Relaxed structures from a DFT study of Ir on Cu's site at the 1/2⟨110⟩ edge dislocation in Cu (Fm-3m)

They can include metastable forms and reference structures, such as a clean host or a free molecule. Learned potentials proposed many of the starting structures, and made any amorphous part.

The defect in the dipole's cell (Cu743Ir), relaxed in PBEsol with the first 504 atoms held:
744
Lattice="39.2928 0 0 0.0652 24.6673 2.1821 0 0 8.7284" pbc="T T T"
Cu 5.089 1.185 0.643
Cu 7.713 1.241 0.63
Cu 12.999 1.242 0.629
Cu 15.63 1.194 0.639
Cu 10.354 1.254 0.627
Cu 18.799 7.198 0.646
Cu 26.096 0.787 0.714
Cu 28.706 0.751 0.716
Cu 23.487 0.863 0.704
Cu 20.872 0.974 0.684
Cu 2.47 1.083 0.664
Cu 18.251 1.096 0.66
Cu 4.413 7.314 0.707
Cu 16.393 7.328 0.745
Cu 6.801 7.376 0.841
Cu 14.007 7.36 0.882
Cu 9.194 7.347 0.952
Cu 11.606 7.337 0.968
Cu 11.69 3.262 1.247
Cu 1.09 3.043 1.344
Cu 19.637 3.057 1.338
Cu 3.714 3.163 1.313
Cu 6.355 3.248 1.277
Cu 14.358 3.248 1.267
Cu 17.007 3.177 1.303
Cu 9.016 3.266 1.251
Cu 25.071 9.005 1.345
Cu 27.552 8.967 1.328
Cu 27.433 2.8 1.384
Cu 30.016 2.782 1.385
Cu 32.599 2.797 1.386
Cu 35.184 2.846 1.381
Cu 22.25 2.94 1.364
Cu 24.846 2.852 1.379
Cu 37.776 2.931 1.367
Cu 22.6 9.085 1.366
Cu 20.147 9.207 1.397
Cu 3.089 9.328 1.43
Cu 17.708 9.346 1.448
Cu 22.742 15.31 1.433
Cu 5.526 9.432 1.498
Cu 15.269 9.433 1.52
Cu 20.303 15.45 1.482
Cu 15.375 15.643 1.532
Cu 17.848 15.568 1.511
Cu 7.921 15.679 1.546
Cu 12.893 15.679 1.548
Cu 10.399 9.442 1.607
Cu 12.832 9.444 1.587
Cu 7.966 9.455 1.571
Cu 10.407 15.689 1.554
Cu 10.356 5.27 1.825
Cu 13.034 5.269 1.841
Cu 4.961 5.233 1.935
Cu 15.742 5.24 1.909
Cu 7.671 5.276 1.856
Cu 21.044 5.02 2.031
Cu 38.989 5.01 2.039
Cu 2.3 5.124 2.001
Cu 18.425 5.138 1.986
Cu 28.745 4.833 2.072
Cu 31.298 4.831 2.073
Cu 23.625 4.925 2.056
Cu 26.189 4.862 2.068
Cu 33.853 4.858 2.071
Cu 36.414 4.918 2.061
Cu 23.883 11.112 2.106
Cu 26.346 11.054 2.075
Cu 21.429 11.22 2.137
Cu 24.061 17.325 2.143
Cu 18.982 11.357 2.171
Cu 4.266 11.46 2.203
Cu 6.72 11.522 2.248
Cu 16.533 11.468 2.212
Cu 21.652 17.459 2.234
Cu 24.803 23.457 2.235
Cu 22.181 23.559 2.213
Cu 19.561 23.681 2.189
Cu 3.9 23.779 2.171
Cu 16.947 23.789 2.17
Cu 6.506 23.856 2.16
Cu 9.114 23.892 2.158
Cu 11.727 23.894 2.159
Cu 14.338 23.862 2.16
Cu 9.175 11.532 2.286
Cu 11.625 11.528 2.291
Cu 14.078 11.518 2.26
Cu 19.193 17.585 2.266
Cu 6.636 17.729 2.274
Cu 14.188 17.732 2.275
Cu 16.699 17.677 2.273
Cu 9.154 17.755 2.276
Cu 11.671 17.755 2.277
Cu 3.779 1.138 2.835
Cu 6.399 1.22 2.817
Cu 14.316 1.224 2.814
Cu 16.941 1.15 2.831
Cu 9.031 1.251 2.81
Cu 11.678 1.251 2.809
Cu 24.998 6.94 2.784
Cu 27.512 6.899 2.781
Cu 30.03 6.886 2.78
Cu 32.547 6.896 2.782
Cu 35.064 6.934 2.784
Cu 22.495 7.017 2.787
Cu 37.572 7.008 2.784
Cu 0.765 7.115 2.794
Cu 20.02 7.13 2.805
Cu 3.209 7.248 2.841
Cu 25.143 13.148 2.826
Cu 24.791 0.82 2.893
Cu 27.4 0.765 2.898
Cu 22.18 0.915 2.877
Cu 1.16 1.023 2.858
Cu 19.562 1.036 2.854
Cu 17.591 7.269 2.869
Cu 22.69 13.235 2.871
Cu 20.244 13.369 2.907
Cu 17.794 13.494 2.938
Cu 5.608 7.36 2.953
Cu 15.2 7.36 2.996
Cu 5.47 13.57 2.965
Cu 7.936 13.607 2.993
Cu 10.403 13.612 3.007
Cu 12.869 13.604 2.997
Cu 15.334 13.572 2.97
Cu 20.692 19.578 3.042
Cu 18.099 19.684 3.009
Cu 7.864 19.8 2.985
Cu 10.417 19.815 2.985
Cu 12.971 19.803 2.987
Cu 15.529 19.76 2.993
Cu 12.81 7.347 3.118
Cu 7.995 7.365 3.088
Cu 23.334 19.458 3.099
Cu 10.399 7.336 3.155
Cu 7.683 3.263 3.444
Cu 10.353 3.264 3.428
Cu 13.026 3.259 3.437
Cu 20.946 2.996 3.534
Cu 39.077 2.984 3.539
Cu 2.4 3.104 3.512
Cu 18.324 3.12 3.504
Cu 5.032 3.214 3.477
Cu 15.685 3.222 3.467
Cu 23.833 9.04 3.537
Cu 26.311 8.982 3.518
Cu 28.795 8.958 3.506
Cu 26.14 2.821 3.565
Cu 28.725 2.787 3.567
Cu 31.308 2.786 3.568
Cu 33.891 2.817 3.567
Cu 23.549 2.892 3.555
Cu 36.479 2.884 3.558
Cu 21.371 9.142 3.562
Cu 1.87 9.259 3.587
Cu 18.926 9.278 3.602
Cu 4.307 9.389 3.643
Cu 23.96 15.253 3.582
Cu 21.523 15.38 3.643
Cu 14.05 9.445 3.74
Cu 16.489 9.4 3.664
Cu 6.747 9.452 3.719
Cu 19.077 15.513 3.68
Cu 16.613 15.611 3.704
Cu 6.678 15.664 3.721
Cu 9.164 15.687 3.733
Cu 11.65 15.686 3.735
Cu 14.135 15.665 3.723
Cu 22.108 21.536 3.732
Cu 19.487 21.659 3.703
Cu 6.545 21.821 3.673
Cu 14.296 21.827 3.674
Cu 16.885 21.76 3.683
Cu 9.128 21.856 3.671
Cu 11.711 21.858 3.672
Cu 9.183 9.448 3.778
Cu 11.615 9.441 3.786
Cu 24.745 21.429 3.769
Cu 9.018 5.274 4.016
Cu 11.693 5.269 4.009
Cu 17.093 5.196 4.133
Cu 6.315 5.265 4.074
Cu 14.385 5.262 4.051
Cu 24.909 4.889 4.246
Cu 35.132 4.884 4.25
Cu 22.338 4.968 4.228
Cu 37.699 4.961 4.234
Cu 0.993 5.065 4.204
Cu 19.741 5.077 4.194
Cu 3.622 5.183 4.154
Cu 27.468 4.844 4.253
Cu 30.021 4.828 4.255
Cu 32.575 4.841 4.255
Cu 25.114 11.077 4.273
Cu 22.654 11.16 4.304
Cu 20.205 11.288 4.336
Cu 5.203 23.822 4.347
Cu 15.642 23.831 4.346
Cu 7.809 23.879 4.34
Cu 10.42 23.897 4.341
Cu 13.033 23.882 4.341
Cu 17.758 11.419 4.373
Cu 5.492 11.499 4.407
Cu 15.305 11.501 4.418
Cu 22.862 17.388 4.38
Cu 20.428 17.526 4.438
Cu 26.115 23.425 4.424
Cu 23.492 23.503 4.407
Cu 20.87 23.62 4.383
Cu 18.253 23.739 4.361
Cu 7.948 11.531 4.452
Cu 10.4 11.53 4.475
Cu 12.851 11.526 4.461
Cu 17.949 17.636 4.453
Cu 7.895 17.745 4.457
Cu 12.93 17.747 4.459
Cu 15.445 17.709 4.456
Cu 10.413 17.758 4.459
Cu 20.872 0.974 5.048
Cu 2.47 1.083 5.029
Cu 18.251 1.096 5.024
Cu 5.089 1.185 5.007
Cu 7.713 1.241 4.994
Cu 12.999 1.242 4.993
Cu 15.63 1.194 5.003
Cu 10.354 1.254 4.991
Cu 26.254 6.915 4.964
Cu 28.771 6.889 4.962
Cu 31.288 6.888 4.963
Cu 33.806 6.911 4.966
Cu 23.744 6.974 4.967
Cu 36.32 6.966 4.966
Cu 21.253 7.069 4.975
Cu 38.819 7.058 4.969
Cu 1.993 7.179 4.992
Cu 18.799 7.198 5.011
Cu 23.916 13.183 5.031
Cu 26.096 0.787 5.079
Cu 28.706 0.751 5.08
Cu 23.487 0.863 5.068
Cu 4.413 7.314 5.071
Cu 16.393 7.328 5.109
Cu 21.467 13.3 5.072
Cu 19.02 13.436 5.105
Cu 16.565 13.54 5.136
Cu 6.801 7.376 5.206
Cu 14.007 7.36 5.246
Cu 6.703 13.594 5.162
Cu 9.17 13.612 5.185
Cu 11.636 13.61 5.187
Cu 14.101 13.593 5.167
Cu 22.005 19.517 5.248
Cu 19.391 19.634 5.205
Cu 16.812 19.727 5.182
Cu 6.586 19.781 5.169
Cu 9.141 19.811 5.166
Cu 11.694 19.812 5.167
Cu 14.249 19.785 5.171
Cu 9.194 7.347 5.316
Cu 11.606 7.337 5.332
Cu 24.681 19.411 5.322
Cu 6.355 3.248 5.641
Cu 14.358 3.248 5.632
Cu 9.016 3.266 5.615
Cu 11.69 3.262 5.612
Cu 27.433 2.8 5.749
Cu 35.184 2.846 5.746
Cu 22.25 2.94 5.728
Cu 24.846 2.852 5.743
Cu 37.776 2.931 5.731
Cu 1.09 3.043 5.708
Cu 19.637 3.057 5.702
Cu 3.714 3.163 5.677
Cu 17.007 3.177 5.668
Cu 25.071 9.005 5.709
Cu 27.552 8.967 5.693
Cu 22.6 9.085 5.73
Cu 30.016 2.782 5.75
Cu 32.599 2.797 5.75
Cu 20.147 9.207 5.761
Cu 3.089 9.328 5.794
Cu 17.708 9.346 5.812
Cu 22.742 15.31 5.798
Cu 20.303 15.45 5.846
Cu 5.526 9.432 5.862
Cu 15.269 9.433 5.884
Cu 7.966 9.455 5.936
Cu 15.375 15.643 5.896
Cu 17.848 15.568 5.875
Cu 7.921 15.679 5.91
Cu 10.407 15.689 5.918
Cu 12.893 15.679 5.912
Cu 23.424 21.477 5.933
Cu 20.795 21.598 5.898
Cu 18.184 21.713 5.874
Cu 5.251 21.791 5.859
Cu 7.837 21.843 5.854
Cu 13.003 21.847 5.855
Cu 15.589 21.798 5.86
Cu 10.42 21.861 5.854
Cu 10.399 9.442 5.971
Cu 12.832 9.444 5.951
Cu 7.671 5.276 6.22
Cu 10.356 5.27 6.189
Cu 13.034 5.268 6.205
Cu 18.425 5.138 6.35
Cu 4.961 5.233 6.299
Cu 15.742 5.24 6.273
Cu 28.745 4.833 6.436
Cu 31.298 4.831 6.437
Cu 23.625 4.925 6.421
Cu 26.189 4.862 6.432
Cu 33.853 4.858 6.435
Cu 36.414 4.918 6.425
Cu 21.044 5.02 6.395
Cu 38.989 5.01 6.403
Cu 2.3 5.124 6.365
Cu 26.346 11.054 6.439
Cu 23.883 11.112 6.471
Cu 21.429 11.22 6.501
Cu 18.982 11.357 6.535
Cu 24.061 17.325 6.507
Cu 3.9 23.779 6.536
Cu 16.947 23.789 6.534
Cu 6.506 23.856 6.524
Cu 9.114 23.892 6.523
Cu 11.727 23.894 6.523
Cu 14.338 23.862 6.525
Cu 4.266 11.46 6.567
Cu 6.72 11.522 6.612
Cu 9.175 11.532 6.65
Cu 14.078 11.518 6.624
Cu 16.533 11.468 6.577
Cu 21.652 17.459 6.599
Cu 19.193 17.585 6.631
Cu 6.636 17.729 6.638
Cu 14.188 17.732 6.639
Cu 16.699 17.677 6.637
Cu 9.154 17.755 6.641
Cu 11.671 17.755 6.642
Cu 24.803 23.457 6.599
Cu 22.181 23.559 6.577
Cu 19.561 23.681 6.553
Cu 11.625 11.528 6.655
Cu 24.998 6.94 7.148
Cu 27.512 6.899 7.145
Cu 30.03 6.886 7.144
Cu 32.547 6.896 7.146
Cu 35.064 6.934 7.148
Cu 37.572 7.008 7.148
Cu 22.18 0.915 7.241
Cu 1.16 1.023 7.222
Cu 19.562 1.036 7.218
Cu 3.779 1.138 7.199
Cu 6.399 1.22 7.181
Cu 14.316 1.224 7.178
Cu 16.941 1.15 7.195
Cu 9.031 1.251 7.173
Cu 11.678 1.251 7.173
Cu 22.495 7.017 7.151
Cu 0.765 7.115 7.157
Cu 20.02 7.13 7.168
Cu 3.209 7.248 7.204
Cu 17.591 7.269 7.233
Cu 25.143 13.148 7.19
Cu 22.69 13.235 7.235
Cu 24.791 0.82 7.256
Cu 27.4 0.765 7.262
Cu 5.608 7.36 7.316
Cu 20.244 13.369 7.271
Cu 17.794 13.494 7.303
Cu 5.47 13.57 7.33
Cu 15.334 13.572 7.334
Cu 7.864 19.8 7.349
Cu 10.417 19.815 7.349
Cu 15.2 7.36 7.36
Cu 7.936 13.607 7.357
Cu 10.403 13.612 7.371
Cu 12.869 13.604 7.362
Cu 20.692 19.578 7.406
Cu 18.099 19.684 7.374
Cu 12.971 19.803 7.351
Cu 15.529 19.76 7.357
Cu 10.399 7.336 7.519
Cu 12.809 7.347 7.482
Cu 7.995 7.365 7.452
Cu 23.334 19.458 7.463
Cu 5.032 3.214 7.841
Cu 15.685 3.222 7.83
Cu 7.683 3.263 7.808
Cu 10.353 3.264 7.792
Cu 13.026 3.259 7.801
Cu 26.14 2.821 7.929
Cu 28.725 2.787 7.931
Cu 31.308 2.786 7.932
Cu 33.891 2.817 7.931
Cu 23.549 2.892 7.919
Cu 36.479 2.884 7.921
Cu 20.946 2.996 7.898
Cu 39.077 2.984 7.902
Cu 2.4 3.104 7.875
Cu 18.324 3.12 7.868
Cu 23.833 9.04 7.901
Cu 26.311 8.982 7.882
Cu 28.795 8.958 7.869
Cu 21.371 9.142 7.926
Cu 23.96 15.253 7.947
Cu 1.87 9.259 7.951
Cu 18.926 9.278 7.965
Cu 4.307 9.389 8.007
Cu 16.489 9.4 8.028
Cu 21.523 15.379 8.007
Cu 19.077 15.513 8.045
Cu 6.545 21.821 8.037
Cu 14.296 21.827 8.038
Cu 16.885 21.76 8.048
Cu 9.128 21.856 8.036
Cu 11.711 21.858 8.036
Cu 9.183 9.448 8.142
Cu 14.05 9.445 8.104
Cu 6.747 9.452 8.083
Cu 16.613 15.611 8.069
Cu 6.678 15.664 8.086
Cu 9.164 15.687 8.098
Cu 11.65 15.686 8.099
Cu 14.135 15.665 8.088
Cu 24.745 21.429 8.134
Cu 22.108 21.536 8.097
Cu 19.487 21.659 8.067
Cu 11.615 9.441 8.15
Cu 6.315 5.265 8.438
Cu 9.018 5.274 8.38
Cu 11.693 5.269 8.373
Cu 14.385 5.262 8.414
Cu 3.622 5.183 8.518
Cu 17.093 5.196 8.497
Cu 27.468 4.844 8.616
Cu 30.021 4.828 8.618
Cu 32.575 4.841 8.619
Cu 24.909 4.889 8.609
Cu 35.132 4.884 8.613
Cu 22.338 4.968 8.592
Cu 37.699 4.961 8.597
Cu 0.993 5.065 8.568
Cu 19.741 5.077 8.558
Cu 25.114 11.077 8.637
Cu 22.654 11.16 8.668
Cu 20.205 11.288 8.699
Cu 17.758 11.419 8.737
Cu 22.862 17.388 8.744
Cu 20.87 23.62 8.748
Cu 18.253 23.739 8.725
Cu 5.203 23.822 8.711
Cu 15.642 23.831 8.711
Cu 7.809 23.879 8.705
Cu 10.42 23.897 8.706
Cu 13.033 23.882 8.706
Cu 5.492 11.499 8.771
Cu 7.948 11.531 8.816
Cu 10.4 11.53 8.839
Cu 12.851 11.526 8.825
Cu 15.305 11.501 8.782
Cu 20.428 17.526 8.803
Cu 17.949 17.636 8.818
Cu 7.895 17.745 8.822
Cu 12.93 17.747 8.823
Cu 15.445 17.709 8.821
Cu 10.413 17.758 8.824
Cu 26.115 23.425 8.789
Cu 23.492 23.503 8.771
Cu 26.254 6.915 9.328
Cu 28.771 6.889 9.326
Cu 31.288 6.888 9.327
Cu 33.806 6.911 9.329
Cu 23.744 6.974 9.331
Cu 36.32 6.966 9.33
Cu 21.253 7.069 9.338
Cu 38.819 7.058 9.332
Cu 1.993 7.179 9.356
Cu 23.916 13.183 9.396
Cu 21.467 13.3 9.436
Cu 19.02 13.436 9.47
Cu 16.565 13.54 9.501
Cu 6.703 13.594 9.527
Cu 9.17 13.612 9.549
Cu 14.101 13.593 9.532
Cu 16.812 19.727 9.546
Cu 6.586 19.781 9.534
Cu 9.141 19.811 9.531
Cu 11.694 19.812 9.532
Cu 14.249 19.785 9.536
Cu 11.636 13.61 9.552
Cu 22.005 19.517 9.613
Cu 19.391 19.634 9.57
Cu 24.681 19.411 9.687
Cu 18.184 21.713 10.239
Cu 5.251 21.791 10.224
Cu 7.837 21.843 10.218
Cu 13.003 21.847 10.22
Cu 15.589 21.798 10.224
Cu 10.42 21.861 10.219
Cu 23.424 21.477 10.297
Cu 20.795 21.598 10.263
Cu 31.317 0.75 0.717
Cu 33.926 0.786 0.713
Cu 36.534 0.858 0.704
Cu 39.149 0.967 0.689
Cu 30.037 8.953 1.322
Cu 32.524 8.96 1.329
Cu 35.009 8.995 1.344
Cu 37.484 9.075 1.36
Cu 0.648 9.191 1.386
Cu 25.178 15.215 1.362
Cu 34.918 15.191 1.39
Cu 37.362 15.307 1.444
Cu 0.511 15.439 1.484
Cu 2.966 15.559 1.511
Cu 5.438 15.64 1.531
Cu 28.833 17.307 1.914
Cu 31.238 17.291 1.932
Cu 26.442 17.283 2.003
Cu 28.811 11.033 2.054
Cu 31.277 11.028 2.055
Cu 33.744 11.04 2.079
Cu 36.209 11.1 2.106
Cu 38.664 11.208 2.132
Cu 33.617 17.248 2.087
Cu 1.818 11.341 2.164
Cu 36.041 17.345 2.172
Cu 38.468 17.454 2.238
Cu 27.432 23.404 2.245
Cu 30.079 23.384 2.246
Cu 32.713 23.405 2.243
Cu 35.343 23.46 2.232
Cu 37.974 23.564 2.218
Cu 1.292 23.672 2.192
Cu 1.634 17.576 2.27
Cu 4.127 17.67 2.273
Cu 27.596 13.118 2.782
Cu 30.047 13.112 2.766
Cu 32.499 13.106 2.789
Cu 34.955 13.135 2.834
Cu 30.013 0.746 2.898
Cu 32.623 0.764 2.898
Cu 35.231 0.816 2.892
Cu 37.839 0.907 2.877
Cu 37.406 13.23 2.872
Cu 0.561 13.357 2.906
Cu 3.011 13.483 2.936
Cu 0.156 19.571 3.042
Cu 2.742 19.675 3.01
Cu 5.307 19.754 2.992
Cu 36.827 19.469 3.101
Cu 26.039 19.385 3.182
Cu 28.739 19.376 3.227
Cu 31.421 19.366 3.213
Cu 34.117 19.381 3.171
Cu 31.281 8.955 3.507
Cu 33.767 8.973 3.519
Cu 36.248 9.03 3.533
Cu 26.397 15.2 3.505
Cu 28.831 15.201 3.455
Cu 31.262 15.194 3.463
Cu 33.697 15.178 3.533
Cu 38.714 9.13 3.553
Cu 36.141 15.25 3.595
Cu 38.583 15.37 3.645
Cu 1.737 15.502 3.682
Cu 4.201 15.605 3.703
Cu 38.046 21.536 3.738
Cu 1.363 21.65 3.706
Cu 3.959 21.752 3.684
Cu 27.404 21.386 3.799
Cu 30.08 21.378 3.807
Cu 32.746 21.383 3.791
Cu 35.402 21.428 3.76
Cu 27.636 17.296 4.127
Cu 30.041 17.308 4.087
Cu 27.578 11.04 4.244
Cu 30.044 11.03 4.234
Cu 32.511 11.035 4.247
Cu 32.44 17.274 4.176
Cu 34.977 11.066 4.274
Cu 37.437 11.152 4.3
Cu 0.596 11.272 4.329
Cu 25.252 17.289 4.255
Cu 34.838 17.277 4.288
Cu 3.042 11.405 4.364
Cu 37.251 17.384 4.374
Cu 0.398 17.516 4.439
Cu 28.754 23.393 4.429
Cu 31.4 23.391 4.43
Cu 34.032 23.427 4.417
Cu 36.655 23.498 4.404
Cu 39.278 23.612 4.387
Cu 2.598 23.729 4.364
Cu 2.878 17.626 4.453
Cu 5.381 17.704 4.455
Cu 26.369 13.127 4.984
Cu 28.82 13.113 4.95
Cu 31.271 13.11 4.955
Cu 33.726 13.116 4.995
Cu 36.182 13.176 5.036
Cu 31.317 0.751 5.081
Cu 33.928 0.786 5.078
Cu 36.535 0.858 5.068
Cu 39.146 0.964 5.051
Cu 38.633 13.285 5.071
Cu 1.786 13.422 5.103
Cu 4.24 13.532 5.133
Cu 1.449 19.624 5.206
Cu 4.025 19.718 5.181
Cu 35.475 19.411 5.298
Cu 38.135 19.508 5.251
Cu 27.392 19.378 5.392
Cu 30.074 19.376 5.411
Cu 32.752 19.378 5.374
Cu 30.042 15.199 5.632
Cu 30.037 8.953 5.686
Cu 32.524 8.96 5.692
Cu 35.009 8.995 5.708
Cu 37.484 9.075 5.723
Cu 0.648 9.19 5.75
Cu 25.177 15.216 5.725
Cu 27.612 15.198 5.655
Cu 32.476 15.186 5.675
Cu 34.919 15.204 5.741
Cu 37.368 15.295 5.799
Cu 0.514 15.436 5.846
Cu 2.969 15.557 5.876
Cu 5.439 15.64 5.894
Cu 36.72 21.471 5.931
Cu 0.055 21.589 5.902
Cu 2.661 21.703 5.876
Cu 26.071 21.399 5.968
Cu 28.738 21.383 5.989
Cu 31.412 21.381 5.988
Cu 34.076 21.41 5.952
Cu 28.833 17.307 6.273
Cu 31.235 17.294 6.295
Cu 28.81 11.032 6.417
Cu 31.276 11.025 6.419
Cu 33.744 11.04 6.441
Cu 26.441 17.284 6.366
Cu 33.636 17.283 6.394
Cu 36.209 11.099 6.468
Cu 38.665 11.206 6.497
Cu 1.819 11.34 6.528
Cu 36.067 17.314 6.482
Cu 38.474 17.446 6.596
Cu 1.637 17.574 6.629
Cu 4.127 17.67 6.636
Cu 27.431 23.405 6.609
Cu 30.075 23.391 6.612
Cu 32.717 23.408 6.608
Cu 35.346 23.459 6.595
Cu 37.966 23.552 6.576
Cu 1.29 23.67 6.556
Cu 27.595 13.117 7.146
Cu 30.043 13.107 7.129
Cu 37.841 0.909 7.242
Cu 32.497 13.1 7.152
Cu 34.955 13.129 7.195
Cu 37.408 13.224 7.237
Cu 30.011 0.747 7.263
Cu 32.622 0.764 7.262
Cu 35.231 0.818 7.257
Cu 0.563 13.352 7.269
Cu 3.011 13.482 7.301
Cu 0.148 19.565 7.408
Cu 2.739 19.674 7.373
Cu 5.307 19.754 7.356
Cu 26.038 19.385 7.547
Cu 34.12 19.437 7.494
Cu 36.796 19.444 7.462
Cu 28.732 19.376 7.591
Cu 31.412 19.372 7.584
Cu 28.824 15.198 7.818
Cu 31.25 15.179 7.826
Cu 31.281 8.953 7.871
Cu 33.767 8.972 7.882
Cu 36.248 9.029 7.897
Cu 38.715 9.128 7.918
Cu 26.395 15.2 7.87
Cu 33.686 15.163 7.882
Cu 36.148 15.236 7.954
Cu 38.59 15.362 8.01
Cu 1.74 15.5 8.045
Cu 3.958 21.751 8.048
Cu 4.202 15.604 8.068
Cu 35.407 21.448 8.13
Cu 38.033 21.527 8.095
Cu 1.359 21.648 8.068
Cu 27.402 21.387 8.164
Cu 30.075 21.379 8.174
Cu 32.741 21.391 8.159
Cu 27.624 17.297 8.492
Cu 30.014 17.302 8.453
Cu 32.384 17.256 8.517
Cu 27.578 11.04 8.608
Cu 30.044 11.028 8.598
Cu 32.51 11.028 8.611
Cu 34.978 11.062 8.638
Cu 25.246 17.288 8.621
Cu 37.438 11.148 8.665
Cu 0.595 11.273 8.694
Cu 3.041 11.405 8.729
Ir 34.835 17.317 8.652
Cu 39.274 23.61 8.748
Cu 2.596 23.728 8.727
Cu 37.305 17.379 8.751
Cu 0.419 17.514 8.803
Cu 2.885 17.626 8.818
Cu 5.384 17.704 8.819
Cu 28.752 23.393 8.794
Cu 31.395 23.395 8.794
Cu 34.031 23.429 8.786
Cu 36.66 23.506 8.77
Cu 26.369 13.127 9.348
Cu 28.821 13.113 9.316
Cu 31.271 13.104 9.318
Cu 33.726 13.106 9.357
Cu 36.183 13.17 9.401
Cu 38.63 13.29 9.437
Cu 1.785 13.422 9.469
Cu 4.239 13.532 9.497
Cu 4.026 19.719 9.545
Cu 38.144 19.518 9.612
Cu 1.453 19.625 9.57
Cu 32.797 19.344 9.73
Cu 35.503 19.479 9.698
Cu 27.393 19.377 9.76
Cu 30.077 19.37 9.773
Cu 27.614 15.199 10.021
Cu 30.044 15.199 9.997
Cu 32.474 15.173 10.038
Cu 2.661 21.704 10.239
Cu 26.071 21.399 10.333
Cu 31.425 21.363 10.344
Cu 34.069 21.407 10.33
Cu 36.739 21.502 10.305
Cu 0.058 21.594 10.264
Cu 28.74 21.38 10.353
